Relaxed structures: P63/mmc Tc(10-10) on Fm-3m Cu(100)

6 cells of Tc(10-10) on 11 of Cu(100), with [1-210] along [01-2]; the film is strained by +0.9% and −3.3% in the plane and +1.7% along its normal. The learned potential PET-MAD placed the film on the substrate, for up to three pairs of terminations. DFT then relaxed up to 6 Å on each side of the interface, with the rest of the substrate held and the rest of the film rigid, and the same atoms of each slab alone.

The interface (Cu77Tc60), relaxed in r2SCAN+rVV10:
137
Lattice="2.5239 7.5718 0 -7.5718 5.0479 0 0 0 35.84" pbc="T T F"
Cu -2.524 2.523 6.546
Cu 0 2.523 6.546
Cu -5.048 5.047 6.546
Cu -2.524 5.047 6.546
Cu 0 5.047 6.546
Cu -5.048 7.571 6.546
Cu -2.524 7.57 6.546
Cu 0 7.57 6.546
Cu 2.524 7.571 6.546
Cu -5.048 10.095 6.546
Cu -2.524 10.095 6.546
Cu -1.263 1.261 8.264
Cu -3.787 3.784 8.264
Cu -1.263 3.784 8.264
Cu 1.261 3.784 8.264
Cu -6.311 6.308 8.264
Cu -3.787 6.308 8.264
Cu -1.263 6.308 8.264
Cu 1.261 6.308 8.264
Cu -3.787 8.832 8.264
Cu -1.263 8.832 8.264
Cu -3.787 11.356 8.264
Cu 0.001 0.001 10.042
Cu -2.523 2.525 10.042
Cu 0.001 2.525 10.042
Cu -5.047 5.049 10.042
Cu -2.523 5.049 10.042
Cu 0.001 5.049 10.042
Cu -5.047 7.573 10.042
Cu -2.523 7.573 10.042
Cu 0.001 7.573 10.042
Cu -5.047 10.097 10.042
Cu -2.523 10.097 10.042
Cu -1.262 1.262 11.796
Cu -3.786 3.786 11.796
Cu -1.262 3.786 11.796
Cu 1.262 3.786 11.796
Cu -6.31 6.31 11.796
Cu -3.786 6.31 11.796
Cu -1.262 6.31 11.796
Cu 1.262 6.31 11.796
Cu -3.786 8.834 11.796
Cu -1.262 8.834 11.796
Cu -3.786 11.358 11.796
Cu -2.498 2.538 13.566
Cu 0.011 2.552 13.6
Cu -5.055 5.03 13.605
Cu -2.524 5.047 13.575
Cu -7.559 5.064 13.583
Cu 0.008 5.066 13.605
Cu -5.059 7.544 13.599
Cu -2.55 7.557 13.565
Cu 0.025 7.585 13.571
Cu -5.06 10.081 13.583
Cu -2.548 10.082 13.572
Cu -1.261 8.832 15.247
Cu -3.758 3.74 15.32
Cu -1.288 6.354 15.317
Cu -1.226 1.372 15.401
Cu -1.282 3.856 15.421
Cu -3.765 6.237 15.421
Cu -6.335 6.277 15.387
Cu 1.319 6.42 15.371
Cu -3.824 8.723 15.397
Cu -6.283 8.87 15.387
Cu -3.841 11.25 15.371
Cu -5.082 4.819 16.988
Cu 0.037 5.28 16.984
Cu -0.042 7.822 17.033
Cu -2.486 9.843 17.026
Cu -2.628 2.673 17.25
Cu 0.054 2.687 17.173
Cu -5.099 7.411 17.176
Cu -2.426 7.419 17.239
Cu 0.009 0.045 17.332
Cu -5.054 10.059 17.341
Cu -2.515 5.045 17.392
Tc -1.238 1.746 19.128
Tc 0.602 6.775 19.13
Tc -3.794 8.35 19.127
Tc -3.082 10.888 19.134
Tc -0.563 4.358 19.16
Tc -4.447 5.739 19.157
Tc -6.296 7.571 19.837
Tc -1.247 8.832 19.763
Tc -2.962 3.76 19.913
Tc -2.051 6.338 19.907
Tc -7.084 5.071 20.001
Tc -5.498 10.073 20.008
Tc -0.795 3.122 21.454
Tc -4.988 4.436 21.49
Tc -0.031 5.66 21.489
Tc -4.219 6.972 21.453
Tc 0.779 8.187 21.45
Tc -3.266 9.478 21.451
Tc -3.329 2.51 22.269
Tc -2.507 5.048 22.255
Tc -6.722 6.319 22.281
Tc -1.684 7.584 22.271
Tc -5.864 8.823 22.281
Tc -5.031 11.357 22.28
Tc -1.25 1.89 23.838
Tc -0.422 4.415 23.847
Tc -4.591 5.682 23.847
Tc 0.452 6.938 23.843
Tc -3.765 8.206 23.838
Tc -2.94 10.73 23.843
Tc -2.925 3.786 24.659
Tc -7.132 5.048 24.659
Tc -2.084 6.31 24.659
Tc -6.29 7.572 24.659
Tc -1.243 8.834 24.659
Tc -5.449 10.096 24.659
Tc -0.828 3.156 26.253
Tc -5.035 4.418 26.253
Tc 0.013 5.68 26.253
Tc -4.194 6.942 26.253
Tc 0.854 8.204 26.253
Tc -3.352 9.466 26.253
Tc -3.344 2.525 27.096
Tc -2.503 5.049 27.096
Tc -6.71 6.311 27.096
Tc -1.662 7.573 27.096
Tc -5.868 8.835 27.096
Tc -5.027 11.359 27.096
Tc -1.244 1.903 28.629
Tc -0.403 4.427 28.629
Tc -4.61 5.689 28.629
Tc 0.438 6.951 28.629
Tc -3.768 8.213 28.629
Tc -2.927 10.737 28.629
Tc -2.928 3.783 29.355
Tc -7.135 5.045 29.355
Tc -2.087 6.307 29.355
Tc -6.294 7.569 29.355
Tc -1.246 8.831 29.355
Tc -5.452 10.093 29.355

The strained slab of P63/mmc Tc(10-10) alone (Tc60), relaxed in r2SCAN+rVV10:
60
Lattice="2.5239 7.5718 0 -7.5718 5.0479 0 0 0 24" pbc="T T F"
Tc -1.245 1.886 6.952
Tc -0.404 4.41 6.952
Tc -4.611 5.672 6.952
Tc 0.437 6.934 6.952
Tc -3.769 8.196 6.952
Tc -2.928 10.72 6.952
Tc -2.925 3.782 7.656
Tc -7.132 5.044 7.656
Tc -2.084 6.306 7.657
Tc -6.29 7.567 7.656
Tc -1.242 8.829 7.656
Tc -5.449 10.091 7.656
Tc -0.827 3.147 9.197
Tc -5.033 4.409 9.197
Tc 0.015 5.671 9.198
Tc -4.192 6.933 9.197
Tc 0.856 8.195 9.198
Tc -3.351 9.457 9.198
Tc -3.348 2.518 10.013
Tc -2.506 5.042 10.013
Tc -6.713 6.304 10.013
Tc -1.665 7.566 10.013
Tc -5.872 8.828 10.013
Tc -5.03 11.352 10.013
Tc -1.245 1.887 11.595
Tc -0.404 4.411 11.595
Tc -4.61 5.673 11.595
Tc 0.438 6.935 11.595
Tc -3.769 8.197 11.595
Tc -2.928 10.721 11.595
Tc -2.926 3.78 12.41
Tc -7.132 5.042 12.41
Tc -2.084 6.304 12.41
Tc -6.291 7.566 12.41
Tc -1.243 8.828 12.41
Tc -5.45 10.09 12.41
Tc -0.829 3.149 14.004
Tc -5.036 4.411 14.004
Tc 0.012 5.673 14.004
Tc -4.194 6.935 14.004
Tc 0.854 8.197 14.004
Tc -3.353 9.459 14.004
Tc -3.345 2.519 14.847
Tc -2.503 5.043 14.847
Tc -6.71 6.305 14.847
Tc -1.662 7.567 14.847
Tc -5.869 8.829 14.847
Tc -5.027 11.353 14.847
Tc -1.245 1.896 16.38
Tc -0.404 4.42 16.38
Tc -4.61 5.682 16.38
Tc 0.438 6.944 16.38
Tc -3.769 8.206 16.38
Tc -2.928 10.73 16.38
Tc -2.929 3.777 17.106
Tc -7.136 5.039 17.106
Tc -2.088 6.301 17.106
Tc -6.294 7.563 17.106
Tc -1.246 8.824 17.106
Tc -5.453 10.086 17.106
